Relaxed structures from a DFT study of these cases:
- MoO2Cl2 adsorbed on a full inhibitor layer of trimethoxy(propyl)silane (bound by Si(nPr)(OMe)3 + H* → SiC5H13O2* + CH4O; 2.5 per nm²) on amorphous HfO2 with 6.7 OH per nm²
- the reaction MoO2Cl2 → MoO2Cl* + Cl* at a full inhibitor layer of trimethoxy(propyl)silane (bound by Si(nPr)(OMe)3 + H* → SiC5H13O2* + CH4O; 2.5 per nm²) on amorphous HfO2 with 6.7 OH per nm²
- the reaction O-H* + MoO2Cl2 → O-MoO2Cl* + HCl at a full inhibitor layer of trimethoxy(propyl)silane (bound by Si(nPr)(OMe)3 + H* → SiC5H13O2* + CH4O; 2.5 per nm²) on amorphous HfO2 with 6.7 OH per nm²
- the reaction O-[C5H13O2Si]* + MoO2Cl2 → O-MoOCl2(O[C5H13O2Si])* at a full inhibitor layer of trimethoxy(propyl)silane (bound by Si(nPr)(OMe)3 + H* → SiC5H13O2* + CH4O; 2.5 per nm²) on amorphous HfO2 with 6.7 OH per nm²
- MoO2Cl2 adsorbed on a full inhibitor layer of trimethoxy(propyl)silane (bound by Si(nPr)(OMe)3 + H* → SiC5H13O2* + CH4O; 2.5 per nm²), less one molecule per cell, on amorphous HfO2 with 6.7 OH per nm²
- the reaction MoO2Cl2 → MoO2Cl* + Cl* at a full inhibitor layer of trimethoxy(propyl)silane (bound by Si(nPr)(OMe)3 + H* → SiC5H13O2* + CH4O; 2.5 per nm²), less one molecule per cell, on amorphous HfO2 with 6.7 OH per nm²
- the reaction O-H* + MoO2Cl2 → O-MoO2Cl* + HCl at a full inhibitor layer of trimethoxy(propyl)silane (bound by Si(nPr)(OMe)3 + H* → SiC5H13O2* + CH4O; 2.5 per nm²), less one molecule per cell, on amorphous HfO2 with 6.7 OH per nm²
- the reaction O-[C5H13O2Si]* + MoO2Cl2 → O-MoO2Cl* + [C5H13O2Si]Cl* at a full inhibitor layer of trimethoxy(propyl)silane (bound by Si(nPr)(OMe)3 + H* → SiC5H13O2* + CH4O; 2.5 per nm²), less one molecule per cell, on amorphous HfO2 with 6.7 OH per nm²

They can include metastable forms and reference structures, such as a clean host or a free molecule. Learned potentials proposed many of the starting structures, and made any amorphous part.

A slab (C10H38Hf28O67Si2), relaxed in r2SCAN+rVV10 with the first 49 atoms held:
145
Lattice="11.0452 0 0 -0.3012 10.8186 0 0 0 30" pbc="T T F"
H 3.936 6.808 6
O 4.147 7.473 6.655
H 0.503 1.544 7.021
H 2.618 3.776 7.005
O 1.034 0.885 7.479
O 1.971 3.436 7.627
H 6.892 8.544 7.691
O 1.544 9.102 7.87
O 9.528 8.735 8.066
Hf 3.057 7.979 8.209
H 4.377 10.627 8.22
O 2.018 6.307 8.3
O 4.565 9.685 8.312
O 6.901 8.257 8.61
Hf -0.088 9.996 8.559
O 10.165 4.413 8.75
Hf 2.333 1.742 8.914
O 4.261 1.958 8.916
Hf 1.026 4.792 8.981
H 6.879 6.044 8.958
O 9.872 0.572 9.287
O 6.962 5.309 9.578
O 7.571 2.533 9.751
Hf 8.725 8.243 9.782
O 1.72 0.124 9.932
Hf 5.617 9.168 10.042
O 1.548 3.061 10.13
Hf 8.717 4.309 10.109
O 3.958 7.954 10.117
Hf 5.618 2.347 10.356
O 9.403 6.454 10.389
O 10.53 9.066 10.431
O 5.564 0.263 10.567
Hf 8.797 1.012 10.78
O 7.66 9.826 10.836
O 0.983 5.385 10.872
O 5.046 4.194 10.951
O 6.887 7.56 10.973
O 9.74 2.813 11.216
Hf 6.206 5.764 11.69
O 1.466 8.172 11.661
Hf 0.733 10.249 11.7
Hf -0.152 6.857 11.828
Hf 0.517 3.438 11.92
O 7.726 4.499 11.956
O 4.279 2.079 12.061
O 6.846 1.814 12.203
Hf 3.387 7.977 12.179
O 5.192 9.052 12.168
O 9.979 0.176 12.261
O 1.007 1.495 12.359
O 4.188 6.127 12.355
Hf 5.149 0.296 12.626
O 10.289 5.043 12.601
O 2.787 10.184 12.552
Hf 7.38 8.699 12.746
Hf 4.04 3.95 12.824
O 9.409 8.121 12.769
O 2.071 3.996 13.15
O 6.795 6.881 13.495
O 6.687 10.469 13.48
Hf 7.503 3.167 13.582
O 5.811 4.314 13.601
O 0.463 9.923 13.737
O 0.369 6.905 13.913
Hf 10.799 1.078 13.997
O 8.872 1.751 14.248
O -0.055 3.163 14.223
O 3.001 8.118 14.239
O 4.439 0.089 14.531
Hf 10.213 5.175 14.583
Hf 10.14 8.618 14.714
O 8.29 4.692 14.831
O 7.973 8.807 14.827
Hf 2.247 10.085 14.771
O 3.874 2.787 14.871
H 5.801 4.902 14.914
Hf 7.909 0.168 15.119
O 1.568 1.23 15.12
O 6.573 1.935 15.06
Hf 1.869 3.343 15.119
O 3.219 5.22 15.1
Hf 1.905 6.822 15.367
Hf 7.376 6.767 15.441
O 9.632 10.548 15.4
O 9.443 6.878 15.588
O 0.76 5.07 15.795
O 5.87 5.342 15.848
O 1.008 8.637 15.871
Hf 4.902 1.429 15.953
O 6.193 8.034 16.542
O 6.199 10.769 16.63
H 6.042 9.792 16.74
O 3.134 10.77 16.813
H 8.236 3.562 16.915
Hf 4.164 4.881 16.863
O 2.459 3.571 17.186
O 2.969 6.62 17.185
H 5.58 7.611 17.153
H 0.35 0.048 17.356
O 4.963 2.945 17.444
H 2.724 2.81 17.713
O 7.836 6.227 17.85
H 3.108 7.399 17.763
H 5.761 3.075 18.003
C 8.299 3.315 17.978
H 9.776 6.914 18.033
H 8.522 8.177 17.956
H 8.314 2.232 18.106
H 0.104 9.381 18.255
H 9.222 3.73 18.394
O 5.24 5.644 18.439
C 8.776 7.194 18.359
C 0.062 10.469 18.373
Si 2.956 10.459 18.393
H 8.934 10.571 18.523
O 3.27 8.843 18.644
O 7.152 3.813 18.677
Si 6.77 5.417 18.859
C 10.123 0.047 19.091
C 1.616 0.146 19.099
H 1.6 1.244 19.146
H 6.374 0.856 19.196
H 10.08 1.13 19.238
O 4.345 0.48 19.287
H 5.651 9.959 19.282
H 8.733 7.24 19.446
C 5.677 0.139 19.636
H 3.851 7.4 19.975
C 3.254 8.314 19.974
H 9.756 10.402 20.08
H 1.303 10.644 20.15
H 2.231 8.078 20.277
C 7.008 5.875 20.642
H 5.775 0.175 20.724
H 3.682 9.024 20.687
H 6.839 6.951 20.777
H 8.038 5.681 20.963
H 5.012 5.28 21.209
H 6.206 4.019 21.405
C 6.038 5.092 21.539
C 6.18 5.454 23.012
H 5.987 6.518 23.172
H 7.19 5.245 23.371
H 5.481 4.89 23.633

A slab (C10Cl2H38Hf28MoO69Si2), relaxed in r2SCAN+rVV10 with the first 49 atoms held:
150
Lattice="11.0452 0 0 -0.3012 10.8186 0 0 0 30" pbc="T T F"
H 3.936 6.808 6
O 4.147 7.473 6.655
H 0.503 1.544 7.021
H 2.618 3.776 7.005
O 1.034 0.885 7.479
O 1.971 3.436 7.627
H 6.892 8.544 7.691
O 1.544 9.102 7.87
O 9.528 8.735 8.066
Hf 3.057 7.979 8.209
H 4.377 10.627 8.22
O 2.018 6.307 8.3
O 4.565 9.685 8.312
O 6.901 8.257 8.61
Hf -0.088 9.996 8.559
O 10.165 4.413 8.75
Hf 2.333 1.742 8.914
O 4.261 1.958 8.916
Hf 1.026 4.792 8.981
H 6.879 6.044 8.958
O 9.872 0.572 9.287
O 6.962 5.309 9.578
O 7.571 2.533 9.751
Hf 8.725 8.243 9.782
O 1.72 0.124 9.932
Hf 5.617 9.168 10.042
O 1.548 3.061 10.13
Hf 8.717 4.309 10.109
O 3.958 7.954 10.117
Hf 5.618 2.347 10.356
O 9.403 6.454 10.389
O 10.53 9.066 10.431
O 5.564 0.263 10.567
Hf 8.797 1.012 10.78
O 7.66 9.826 10.836
O 0.983 5.385 10.872
O 5.046 4.194 10.951
O 6.887 7.56 10.973
O 9.74 2.813 11.216
Hf 6.206 5.764 11.69
O 1.466 8.172 11.661
Hf 0.733 10.249 11.7
Hf -0.152 6.857 11.828
Hf 0.517 3.438 11.92
O 7.726 4.499 11.956
O 4.279 2.079 12.061
O 6.846 1.814 12.203
Hf 3.387 7.977 12.179
O 5.192 9.052 12.168
O 9.948 0.185 12.263
O 1.002 1.492 12.338
O 4.169 6.147 12.374
O 2.79 10.197 12.541
Hf 5.162 0.308 12.643
O 10.264 5.091 12.662
Hf 7.398 8.715 12.745
Hf 4.033 3.921 12.769
O 9.451 8.104 12.794
O 2.088 4.065 13.153
O 6.797 6.92 13.477
O 6.679 10.473 13.496
Hf 7.423 3.174 13.603
O 5.789 4.403 13.552
O 0.418 9.922 13.699
Hf 10.745 1.081 13.973
O 0.001 3.191 14.117
O 0.44 6.785 14.14
O 8.85 1.801 14.255
O 3.023 8.186 14.273
O 4.403 0.296 14.517
Hf 10.128 5.114 14.647
O 3.909 2.918 14.675
Hf 2.247 10.182 14.697
O 8.239 4.704 14.808
Hf 10.131 8.632 14.751
O 7.982 8.838 14.832
H 5.618 5.066 14.852
O 1.555 1.191 15.046
Hf 7.857 0.229 15.14
O 6.519 1.966 15.056
Hf 1.948 3.207 15.064
O 9.598 10.585 15.389
Hf 7.27 6.885 15.454
O 9.375 6.861 15.553
Hf 1.953 7.117 15.561
O 2.549 5.138 15.677
O 5.598 5.597 15.73
O 0.934 8.833 15.868
Hf 4.82 1.539 16.083
O 6.008 8.211 16.328
H 5.143 7.825 16.544
O 6.421 0.028 16.625
O 3.036 10.606 16.648
H 5.933 9.862 16.682
Cl -0.044 3.813 16.815
O 3.094 2.838 16.927
O 3.487 7.064 17.033
H 6.442 3.518 17.062
Hf 4.159 4.915 17.053
O 5.515 3.277 17.171
O 0.746 6.586 17.396
H 0.007 10.389 17.542
H 9.691 7.072 17.735
H 2.687 2.667 17.782
O 7.7 6.519 17.814
H 3.571 7.646 17.806
H 8.542 8.411 17.964
C 8.785 7.379 18.238
Si 2.928 10.702 18.242
O 4.441 1.032 18.437
O 5.262 5.708 18.53
H 1.446 1.538 18.58
O 2.612 4.788 18.632
C 0.089 10.499 18.626
H 10.044 1.333 18.772
Mo 1.148 5.735 18.875
H 8.972 10.567 18.892
C 1.634 0.522 18.951
Si 6.76 5.855 19.047
O 3.376 9.3 18.971
H 0.21 9.483 19.025
H 6.24 1.752 19.063
C 10.163 0.321 19.17
O 7.48 4.404 19.313
H 8.925 7.322 19.317
H 5.985 0.022 19.393
C 5.513 1.006 19.378
H 5.658 8.532 19.862
H 7.368 8.852 19.895
H 1.744 0.634 20.038
Cl 10.582 4.595 20.024
O 1.526 6.936 20.001
H 10.186 0.395 20.261
H 5.141 1.266 20.372
H 7.894 2.76 20.449
C 3.236 9.168 20.394
C 7.369 3.713 20.544
C 6.561 8.379 20.459
C 6.829 6.878 20.603
H 3.587 8.178 20.673
H 2.19 9.253 20.689
H 6.323 3.516 20.803
H 3.835 9.922 20.911
H 7.777 6.717 21.133
H 6.058 6.441 21.253
H 7.834 4.277 21.359
H 6.272 10.148 21.703
C 6.436 9.073 21.81
H 5.605 8.661 22.389
H 7.346 8.934 22.398

A slab (C10Cl2H38Hf28MoO69Si2), relaxed in r2SCAN+rVV10 with the first 49 atoms held:
150
Lattice="11.0452 0 0 -0.3012 10.8186 0 0 0 30" pbc="T T F"
H 3.936 6.808 6
O 4.147 7.473 6.655
H 0.503 1.544 7.021
H 2.618 3.776 7.005
O 1.034 0.885 7.479
O 1.971 3.436 7.627
H 6.892 8.544 7.691
O 1.544 9.102 7.87
O 9.528 8.735 8.066
Hf 3.057 7.979 8.209
H 4.377 10.627 8.22
O 2.018 6.307 8.3
O 4.565 9.685 8.312
O 6.901 8.257 8.61
Hf -0.088 9.996 8.559
O 10.165 4.413 8.75
Hf 2.333 1.742 8.914
O 4.261 1.958 8.916
Hf 1.026 4.792 8.981
H 6.879 6.044 8.958
O 9.872 0.572 9.287
O 6.962 5.309 9.578
O 7.571 2.533 9.751
Hf 8.725 8.243 9.782
O 1.72 0.124 9.932
Hf 5.617 9.168 10.042
O 1.548 3.061 10.13
Hf 8.717 4.309 10.109
O 3.958 7.954 10.117
Hf 5.618 2.347 10.356
O 9.403 6.454 10.389
O 10.53 9.066 10.431
O 5.564 0.263 10.567
Hf 8.797 1.012 10.78
O 7.66 9.826 10.836
O 0.983 5.385 10.872
O 5.046 4.194 10.951
O 6.887 7.56 10.973
O 9.74 2.813 11.216
Hf 6.206 5.764 11.69
O 1.466 8.172 11.661
Hf 0.733 10.249 11.7
Hf -0.152 6.857 11.828
Hf 0.517 3.438 11.92
O 7.726 4.499 11.956
O 4.279 2.079 12.061
O 6.846 1.814 12.203
Hf 3.387 7.977 12.179
O 5.192 9.052 12.168
O 9.939 0.184 12.268
O 0.996 1.491 12.335
O 4.166 6.145 12.374
O 2.787 10.196 12.541
Hf 5.162 0.308 12.644
O 10.269 5.09 12.664
Hf 7.399 8.714 12.744
Hf 4.03 3.921 12.772
O 9.455 8.102 12.793
O 2.085 4.063 13.156
O 6.801 6.917 13.473
O 6.678 10.47 13.496
Hf 7.415 3.173 13.61
O 5.786 4.399 13.553
O 0.416 9.926 13.695
Hf 10.74 1.082 13.973
O -0.004 3.19 14.122
O 0.447 6.788 14.13
O 8.846 1.805 14.264
O 3.04 8.19 14.274
O 4.399 0.296 14.515
O 3.9 2.93 14.695
Hf 10.131 5.12 14.652
Hf 10.134 8.637 14.746
Hf 2.245 10.19 14.7
O 8.233 4.732 14.8
O 7.991 8.83 14.824
H 5.615 5.064 14.868
O 1.553 1.19 15.041
O 6.507 1.952 15.048
Hf 7.856 0.226 15.139
Hf 1.93 3.21 15.073
Hf 7.302 6.855 15.44
O 9.598 10.586 15.391
Hf 1.959 7.12 15.538
O 9.403 6.868 15.57
O 2.536 5.142 15.678
O 5.599 5.603 15.735
O 0.953 8.843 15.851
Hf 4.807 1.544 16.083
O 6.079 8.175 16.372
O 6.443 0.033 16.645
H 5.223 7.785 16.594
H 5.96 9.875 16.735
O 3.056 10.613 16.664
Cl -0.053 3.882 16.82
O 3.017 2.83 16.937
Hf 4.146 4.907 17.049
O 3.447 7.031 17.063
O 5.427 3.261 17.167
H 6.347 3.454 17.421
O 0.735 6.695 17.418
H 0.716 0.623 17.648
H 3.696 7.725 17.707
H 9.378 7.804 17.658
H 2.58 2.631 17.772
O 7.812 6.49 17.859
H 0.299 9.735 17.934
C 8.524 7.659 18.317
H 7.861 8.529 18.286
Si 3.196 10.514 18.256
O 4.491 1.031 18.415
C 0.368 10.696 18.45
O 5.337 5.662 18.511
O 4.055 9.164 18.631
H 9.568 0.076 18.674
O 7.347 4.043 18.748
O 2.654 4.871 18.668
H 9.339 3.475 18.755
Si 6.871 5.606 18.944
Mo 1.396 6.087 18.913
H 8.151 2.214 19.139
C 10.47 0.11 19.294
C 8.408 3.267 19.278
H 8.9 7.508 19.329
C 1.662 10.728 19.282
H 6.245 0.779 19.479
C 5.319 1.359 19.524
H 5.553 2.42 19.461
H 2.034 0.866 19.82
H 10.501 1.087 19.787
O 2.037 7.394 19.778
C 4.561 8.827 19.921
H 4.663 7.744 19.965
H 1.622 9.945 20.048
H 5.54 9.294 20.063
H 10.073 10.167 20.074
H 8.538 3.457 20.347
Cl 10.835 5.293 20.316
H 4.798 1.151 20.464
H 7.036 7.332 20.631
C 7.103 6.24 20.681
H 3.88 9.146 20.716
H 8.112 6.024 21.052
H 6.196 3.608 21.187
H 5.053 5.841 21.253
C 6.054 5.718 21.678
C 6.262 4.259 22.062
H 7.246 4.109 22.514
H 6.086 6.332 22.584
H 5.51 3.928 22.781

A slab (C10H38Hf28O67Si2), relaxed in r2SCAN+rVV10 with the first 49 atoms held:
145
Lattice="11.0452 0 0 -0.3012 10.8186 0 0 0 30" pbc="T T F"
H 3.936 6.808 6
O 4.147 7.473 6.655
H 0.503 1.544 7.021
H 2.618 3.776 7.005
O 1.034 0.885 7.479
O 1.971 3.436 7.627
H 6.892 8.544 7.691
O 1.544 9.102 7.87
O 9.528 8.735 8.066
Hf 3.057 7.979 8.209
H 4.377 10.627 8.22
O 2.018 6.307 8.3
O 4.565 9.685 8.312
O 6.901 8.257 8.61
Hf -0.088 9.996 8.559
O 10.165 4.413 8.75
Hf 2.333 1.742 8.914
O 4.261 1.958 8.916
Hf 1.026 4.792 8.981
H 6.879 6.044 8.958
O 9.872 0.572 9.287
O 6.962 5.309 9.578
O 7.571 2.533 9.751
Hf 8.725 8.243 9.782
O 1.72 0.124 9.932
Hf 5.617 9.168 10.042
O 1.548 3.061 10.13
Hf 8.717 4.309 10.109
O 3.958 7.954 10.117
Hf 5.618 2.347 10.356
O 9.403 6.454 10.389
O 10.53 9.066 10.431
O 5.564 0.263 10.567
Hf 8.797 1.012 10.78
O 7.66 9.826 10.836
O 0.983 5.385 10.872
O 5.046 4.194 10.951
O 6.887 7.56 10.973
O 9.74 2.813 11.216
Hf 6.206 5.764 11.69
O 1.466 8.172 11.661
Hf 0.733 10.249 11.7
Hf -0.152 6.857 11.828
Hf 0.517 3.438 11.92
O 7.726 4.499 11.956
O 4.279 2.079 12.061
O 6.846 1.814 12.203
Hf 3.387 7.977 12.179
O 5.192 9.052 12.168
O 9.958 0.163 12.266
O 0.982 1.476 12.342
O 4.177 6.115 12.334
Hf 5.16 0.307 12.646
O 10.296 5.031 12.596
O 2.808 10.174 12.552
Hf 4.013 4.005 12.749
Hf 7.391 8.696 12.739
O 9.414 8.101 12.766
O 2.087 3.841 13.176
O 6.79 6.861 13.463
O 6.687 10.454 13.485
Hf 7.471 3.131 13.627
O 5.746 4.224 13.623
O 0.461 9.908 13.724
O 0.39 6.862 13.902
Hf 10.796 1.071 13.997
O 8.864 1.739 14.248
O 3.017 8.108 14.236
O -0.069 3.155 14.253
O 4.407 0.264 14.531
Hf 10.203 5.151 14.583
Hf 10.169 8.594 14.725
Hf 2.272 10.093 14.719
O 8.269 4.685 14.809
O 7.985 8.785 14.825
H 5.788 4.91 14.881
O 3.202 5.159 15.011
Hf 7.923 0.137 15.125
O 1.568 1.218 15.093
O 6.582 1.872 15.149
Hf 1.869 3.324 15.194
O 3.863 2.816 15.435
Hf 1.928 6.792 15.36
Hf 7.358 6.77 15.408
O 9.647 10.53 15.405
O 9.437 6.854 15.581
O 0.735 5.06 15.837
O 5.859 5.368 15.802
O 0.971 8.574 15.854
Hf 4.989 1.29 16.202
O 5.992 8.045 16.295
H 6.059 9.598 16.616
O 6.25 10.598 16.63
H 5.195 7.638 16.65
O 3.065 10.476 16.662
Hf 4.211 4.662 16.784
H 8.564 3.237 17.13
O 3.03 6.503 17.135
O 2.355 3.652 17.319
H 0.094 10.612 17.447
O 5.259 2.945 17.496
H 1.69 4.264 17.657
H 9.179 7.926 17.668
O 7.702 6.512 17.817
H 3.165 7.177 17.821
H 6.074 3.171 17.987
H 9.295 4.626 17.953
C 8.689 3.729 18.1
H 7.602 8.548 18.235
C 8.315 7.723 18.299
Si 2.994 10.334 18.253
O 5.206 5.504 18.419
H 0.194 9.247 18.522
C 0.158 10.341 18.503
O 4.561 0.55 18.572
O 7.406 4.051 18.631
O 3.4 8.8 18.703
H 9.046 10.499 18.739
H 9.197 3.057 18.794
Si 6.745 5.558 18.824
H 1.742 1.192 19.011
C 1.755 0.096 19.094
C 10.262 0.02 19.23
H 10.241 1.113 19.245
H 8.658 7.6 19.326
C 4.862 1.205 19.798
H 4.468 2.221 19.781
H 5.947 1.243 19.911
H 4.316 7.44 19.918
C 4.099 8.508 19.91
H 5.043 9.061 19.95
H 1.512 10.689 20.168
H 9.937 10.497 20.269
H 4.436 0.659 20.644
C 6.943 6.147 20.584
H 6.733 7.223 20.605
H 3.495 8.761 20.788
H 6.427 3.404 20.916
H 7.986 6.041 20.907
H 4.993 5.455 21.204
C 6.02 5.43 21.582
C 6.428 3.984 21.839
H 7.439 3.934 22.253
H 5.752 3.502 22.547
H 6.017 5.976 22.53

A slab (C10H38Hf28O67Si2), relaxed in r2SCAN+rVV10 with the first 49 atoms held:
145
Lattice="11.0452 0 0 -0.3012 10.8186 0 0 0 30" pbc="T T F"
H 3.936 6.808 6
O 4.147 7.473 6.655
H 0.503 1.544 7.021
H 2.618 3.776 7.005
O 1.034 0.885 7.479
O 1.971 3.436 7.627
H 6.892 8.544 7.691
O 1.544 9.102 7.87
O 9.528 8.735 8.066
Hf 3.057 7.979 8.209
H 4.377 10.627 8.22
O 2.018 6.307 8.3
O 4.565 9.685 8.312
O 6.901 8.257 8.61
Hf -0.088 9.996 8.559
O 10.165 4.413 8.75
Hf 2.333 1.742 8.914
O 4.261 1.958 8.916
Hf 1.026 4.792 8.981
H 6.879 6.044 8.958
O 9.872 0.572 9.287
O 6.962 5.309 9.578
O 7.571 2.533 9.751
Hf 8.725 8.243 9.782
O 1.72 0.124 9.932
Hf 5.617 9.168 10.042
O 1.548 3.061 10.13
Hf 8.717 4.309 10.109
O 3.958 7.954 10.117
Hf 5.618 2.347 10.356
O 9.403 6.454 10.389
O 10.53 9.066 10.431
O 5.564 0.263 10.567
Hf 8.797 1.012 10.78
O 7.66 9.826 10.836
O 0.983 5.385 10.872
O 5.046 4.194 10.951
O 6.887 7.56 10.973
O 9.74 2.813 11.216
Hf 6.206 5.764 11.69
O 1.466 8.172 11.661
Hf 0.733 10.249 11.7
Hf -0.152 6.857 11.828
Hf 0.517 3.438 11.92
O 7.726 4.499 11.956
O 4.279 2.079 12.061
O 6.846 1.814 12.203
Hf 3.387 7.977 12.179
O 5.192 9.052 12.168
O 9.963 0.162 12.261
O 0.981 1.477 12.337
O 4.172 6.117 12.328
Hf 5.163 0.307 12.648
O 10.296 5.032 12.591
O 2.809 10.18 12.558
Hf 4.002 4.008 12.727
O 9.414 8.096 12.777
Hf 7.386 8.68 12.752
O 2.083 3.829 13.173
O 6.784 6.861 13.486
O 6.688 10.448 13.488
Hf 7.46 3.129 13.634
O 5.734 4.217 13.595
O 0.46 9.908 13.726
O 0.394 6.863 13.901
Hf 10.792 1.074 13.986
O 8.859 1.736 14.241
O 3.022 8.113 14.24
O -0.073 3.16 14.257
O 4.423 0.254 14.545
Hf 10.209 5.146 14.571
Hf 10.162 8.597 14.735
Hf 2.27 10.106 14.721
O 8.273 4.687 14.805
H 5.712 4.989 14.795
O 7.971 8.771 14.834
O 3.178 5.15 14.993
Hf 7.926 0.132 15.125
O 1.57 1.229 15.075
O 6.574 1.862 15.151
Hf 1.871 3.333 15.194
Hf 1.925 6.805 15.357
O 9.645 10.531 15.39
O 3.875 2.818 15.466
Hf 7.404 6.727 15.457
O 9.465 6.852 15.604
O 5.781 5.436 15.713
O 0.734 5.069 15.834
O 0.972 8.587 15.863
Hf 4.988 1.289 16.22
O 3.025 10.544 16.661
O 6.297 10.628 16.674
Hf 4.214 4.68 16.757
O 6.363 7.919 16.753
H 6.205 9.65 16.852
O 2.993 6.486 17.145
H 0.459 0.311 17.204
H 5.668 7.465 17.247
O 2.341 3.683 17.311
H 8.972 3.93 17.427
H 9.842 5.496 17.409
O 5.23 2.96 17.548
H 1.684 4.319 17.621
O 7.804 5.631 17.656
H 3.284 7.136 17.795
C 9.037 4.928 17.869
H 9.359 1.024 18.243
C 0.361 0.282 18.29
H 5.798 3.078 18.325
O 5.196 5.634 18.324
Si 2.848 10.466 18.256
H 10.592 2.281 18.444
H -0.248 10.078 18.532
O 4.587 0.435 18.555
H 1.127 7.955 18.637
C 10.317 1.257 18.719
H 1.962 1.657 18.725
C 1.717 0.606 18.932
H 9.255 4.831 18.936
Si 6.672 5.544 18.906
O 2.941 8.946 18.87
C 1.822 8.251 19.427
O 6.809 4.034 19.585
H 7.012 7.812 19.609
H 6.222 0.9 19.683
C 5.139 0.823 19.801
H 10.168 1.235 19.803
H 2.203 7.358 19.925
H 1.665 0.513 20.025
H 4.74 1.792 20.111
C 7.133 6.857 20.137
H 8.428 2.908 20.195
H 1.299 8.87 20.162
H 8.208 6.777 20.34
H 4.922 0.071 20.565
C 7.681 3.591 20.608
H 4.388 6.363 20.676
H 4.703 8.089 20.714
H 8.199 4.425 21.091
C 4.86 7.156 21.261
H 7.1 3.063 21.368
C 6.347 6.88 21.454
H 6.471 5.927 21.98
H 6.773 7.643 22.115
H 4.345 7.23 22.221

A slab (C10Cl2H38Hf28MoO69Si2), relaxed in r2SCAN+rVV10 with the first 49 atoms held:
150
Lattice="11.0452 0 0 -0.3012 10.8186 0 0 0 30" pbc="T T F"
H 3.936 6.808 6
O 4.147 7.473 6.655
H 0.503 1.544 7.021
H 2.618 3.776 7.005
O 1.034 0.885 7.479
O 1.971 3.436 7.627
H 6.892 8.544 7.691
O 1.544 9.102 7.87
O 9.528 8.735 8.066
Hf 3.057 7.979 8.209
H 4.377 10.627 8.22
O 2.018 6.307 8.3
O 4.565 9.685 8.312
O 6.901 8.257 8.61
Hf -0.088 9.996 8.559
O 10.165 4.413 8.75
Hf 2.333 1.742 8.914
O 4.261 1.958 8.916
Hf 1.026 4.792 8.981
H 6.879 6.044 8.958
O 9.872 0.572 9.287
O 6.962 5.309 9.578
O 7.571 2.533 9.751
Hf 8.725 8.243 9.782
O 1.72 0.124 9.932
Hf 5.617 9.168 10.042
O 1.548 3.061 10.13
Hf 8.717 4.309 10.109
O 3.958 7.954 10.117
Hf 5.618 2.347 10.356
O 9.403 6.454 10.389
O 10.53 9.066 10.431
O 5.564 0.263 10.567
Hf 8.797 1.012 10.78
O 7.66 9.826 10.836
O 0.983 5.385 10.872
O 5.046 4.194 10.951
O 6.887 7.56 10.973
O 9.74 2.813 11.216
Hf 6.206 5.764 11.69
O 1.466 8.172 11.661
Hf 0.733 10.249 11.7
Hf -0.152 6.857 11.828
Hf 0.517 3.438 11.92
O 7.726 4.499 11.956
O 4.279 2.079 12.061
O 6.846 1.814 12.203
Hf 3.387 7.977 12.179
O 5.192 9.052 12.168
O 9.946 0.166 12.269
O 0.968 1.471 12.324
O 4.17 6.118 12.329
O 10.285 5.026 12.573
O 2.812 10.191 12.566
Hf 5.165 0.309 12.664
Hf 4.003 4.013 12.728
O 9.407 8.109 12.79
Hf 7.382 8.671 12.761
O 2.087 3.816 13.171
O 6.799 6.834 13.47
O 6.696 10.439 13.505
Hf 7.426 3.115 13.634
O 5.719 4.235 13.631
O 0.452 9.91 13.719
O 0.413 6.84 13.869
Hf 10.782 1.07 13.977
O -0.077 3.151 14.235
O 3.028 8.115 14.237
O 8.849 1.745 14.28
O 4.451 0.212 14.579
Hf 10.229 5.128 14.551
Hf 10.169 8.605 14.736
Hf 2.267 10.108 14.727
O 8.26 4.706 14.797
H 5.633 5.108 14.83
O 7.906 8.721 14.891
O 1.575 1.233 15.03
O 3.169 5.141 14.984
O 6.519 1.83 15.075
Hf 7.914 0.146 15.151
Hf 1.859 3.336 15.196
Hf 1.922 6.803 15.343
Hf 7.48 6.63 15.418
O 9.618 10.517 15.373
O 3.863 2.828 15.503
O 9.512 6.826 15.531
O 5.719 5.571 15.736
O 0.735 5.053 15.818
O 0.954 8.584 15.834
Hf 4.957 1.319 16.248
O 2.976 10.583 16.661
Hf 4.183 4.7 16.767
O 6.403 10.807 16.829
H 0.768 0.843 17.146
O 2.992 6.538 17.099
H 8.389 3.841 17.24
O 6.782 7.719 17.209
H 6.434 8.62 17.233
O 2.359 3.662 17.305
O 5.4 3.072 17.442
O 7.875 5.799 17.522
H 9.735 4.895 17.744
H 9.97 7.236 17.703
H 6.539 10.482 17.744
H 1.712 4.219 17.752
H 3.181 7.209 17.771
C 8.666 4.679 17.883
H 9.581 1.516 18.014
H 9.379 8.851 17.988
H -0.214 10.394 18.114
C 0.494 0.588 18.171
H 5.978 3.154 18.211
Si 2.875 10.519 18.266
O 4.574 0.61 18.467
C 9.495 7.865 18.46
H 10.845 2.585 18.642
O 4.818 5.493 18.597
Si 7.731 7.212 18.557
C 10.468 1.558 18.655
O 3.074 8.97 18.748
H 8.479 4.411 18.925
C 1.756 0.597 19.049
H 2.091 1.634 19.188
H 0.413 8.28 19.152
Cl 6.902 9.255 19.519
H 6.102 1.334 19.648
C 10.502 8.005 19.613
H 10.146 1.342 19.676
C 5.072 1.005 19.76
O 7.21 6.366 19.891
H 1.527 0.214 20.049
H 10.679 7.026 20.073
C 3.132 8.544 20.113
H 4.463 1.815 20.157
H 2.692 7.548 20.18
H 10.023 10.019 20.239
O 6.294 3.733 20.327
Mo 4.989 4.833 20.262
H 5.065 0.145 20.429
H 4.172 8.502 20.435
O 3.6 3.878 20.464
C 10.171 9.035 20.684
H 2.567 9.213 20.768
H 8.936 6.572 21.043
C 7.855 6.517 21.162
H 9.256 8.8 21.224
H -0.062 9.107 21.411
H 7.493 7.411 21.671
H 7.615 5.637 21.756
Cl 4.823 6.246 22.067
